Relaxed crystal structures

Pb3WO6 (P21/c), relaxed in HSE06+D3:
{"group": "P2_1/c", "cell": {"a": 8.056, "b": 8.243, "c": 10.056, "beta": 91.42}, "sites": [["Pb", "4e", -0.026, 0.206, 0.5015], ["Pb", "4e", 0.2299, 0.4851, 0.7361], ["Pb", "4e", 0.2755, -0.0291, 0.7807], ["W", "4e", 0.4825, 0.6987, 0.0079], ["O", "4e", 0.0399, -0.0013, 0.6397], ["O", "4e", 0.2665, 0.6602, 0.9004], ["O", "4e", 0.3311, 0.2126, 0.3848], ["O", "4e", 0.3314, 0.763, 0.134], ["O", "4e", 0.4373, 0.0324, 0.6075], ["O", "4e", 0.5268, 0.6307, 0.4088]]}

BiInO4 (Cmmm), relaxed in HSE06+D3:
{"group": "Cmmm", "cell": {"a": 6.725, "b": 6.981, "c": 3.306}, "sites": [["Bi", "2a", 0, 0, 0], ["In", "2c", 0.5, 0, 0.5], ["O", "4g", 0.3014, 0, 0], ["O", "4j", 0, 0.1898, 0.5]]}

BiInO4 (P2/c), relaxed in HSE06+D3:
{"group": "P2/c", "cell": {"a": 4.892, "b": 5.816, "c": 5.335, "beta": 91.69}, "sites": [["In", "2f", 0.5, 0.6727, 0.25], ["Bi", "2e", 0, 0.1737, 0.25], ["O", "4g", 0.2265, 0.9011, 0.4305], ["O", "4g", 0.2652, 0.395, 0.417]]}

MgZn4O5 (P3m1), relaxed in HSE06+D3:
{"group": "P3m1", "cell": {"a": 3.232, "c": 25.718}, "sites": [["Mg", "1a", 0, 0, 0], ["Mg", "1a", 0, 0, 0.1987], ["Zn", "1a", 0, 0, 0.3975], ["Zn", "1a", 0, 0, 0.5983], ["Zn", "1a", 0, 0, 0.7992], ["Zn", "1b", "1/3", "2/3", 0.0982], ["Zn", "1b", "1/3", "2/3", 0.297], ["Zn", "1b", "1/3", "2/3", 0.4979], ["Zn", "1b", "1/3", "2/3", 0.6987], ["Zn", "1b", "1/3", "2/3", 0.8995], ["O", "1a", 0, 0, 0.1225], ["O", "1a", 0, 0, 0.3207], ["O", "1a", 0, 0, 0.5214], ["O", "1a", 0, 0, 0.7223], ["O", "1a", 0, 0, 0.9237], ["O", "1b", "1/3", "2/3", 0.0218], ["O", "1b", "1/3", "2/3", 0.2205], ["O", "1b", "1/3", "2/3", 0.421], ["O", "1b", "1/3", "2/3", 0.6219], ["O", "1b", "1/3", "2/3", 0.8227]]}

Sc3BO6 (Cmc21), relaxed in HSE06+D3:
{"group": "Cmc2_1", "cell": {"a": 8.086, "b": 10.106, "c": 4.801}, "sites": [["Sc", "4a", 0, 0.1028, 0], ["Sc", "8b", 0.1901, 0.3935, 0.0556], ["B", "4a", 0, 0.3046, 0.6046], ["O", "4a", 0, 0.293, 0.2971], ["O", "4a", 0, 0.4423, 0.7156], ["O", "8b", 0.145, 0.2406, 0.7407], ["O", "8b", 0.1617, 0.0196, 0.2798]]}

Sc3BO6 (Pnma), relaxed in HSE06+D3:
{"group": "Pbnm", "cell": {"a": 4.528, "b": 10.525, "c": 8.877}, "sites": [["Sc", "8d", 0.9801, 0.6303, 0.4347], ["Sc", "4c", 0.9838, 0.9139, 0.25], ["B", "4c", 0.4075, 0.7196, 0.25], ["O", "4c", 0.7258, 0.7213, 0.25], ["O", "4c", 0.2783, 0.5888, 0.25], ["O", "8d", 0.2707, 0.7845, 0.1166], ["O", "8d", 0.7309, 0.9655, 0.0815]]}

Zn3BeTe4 (P-43m), relaxed in HSE06+D3:
{"group": "P-43m", "cell": {"a": 5.914}, "sites": [["Zn", "3c", 0, 0.5, 0.5], ["Be", "1a", 0, 0, 0], ["Te", "4e", 0.2376, 0.2376, 0.2376]]}

ScTaO4 (P2/c), relaxed in HSE06+D3:
{"group": "P2/c", "cell": {"a": 4.777, "b": 5.634, "c": 5.075, "beta": 91.46}, "sites": [["Sc", "2e", 0, 0.1773, 0.25], ["Ta", "2f", 0.5, 0.6784, 0.25], ["O", "4g", 0.2358, 0.1139, 0.5935], ["O", "4g", 0.2815, 0.3947, 0.064]]}

InSbO4 (Cmmm), relaxed in HSE06+D3:
{"group": "Cmmm", "cell": {"a": 6.608, "b": 6.901, "c": 3.161}, "sites": [["Sb", "2a", 0, 0, 0], ["In", "2c", 0.5, 0, 0.5], ["O", "4g", 0.2914, 0, 0], ["O", "4j", 0, 0.1826, 0.5]]}

BiInO4 (P21/c), relaxed in HSE06+D3:
{"group": "P2_1/c", "cell": {"a": 5.85, "b": 4.871, "c": 5.897, "beta": 112.03}, "sites": [["In", "2a", 0, 0, 0], ["Bi", "2d", 0.5, 0, 0.5], ["O", "4e", 0.1646, 0.1871, 0.3539], ["O", "4e", 0.3496, 0.7088, 0.6639]]}
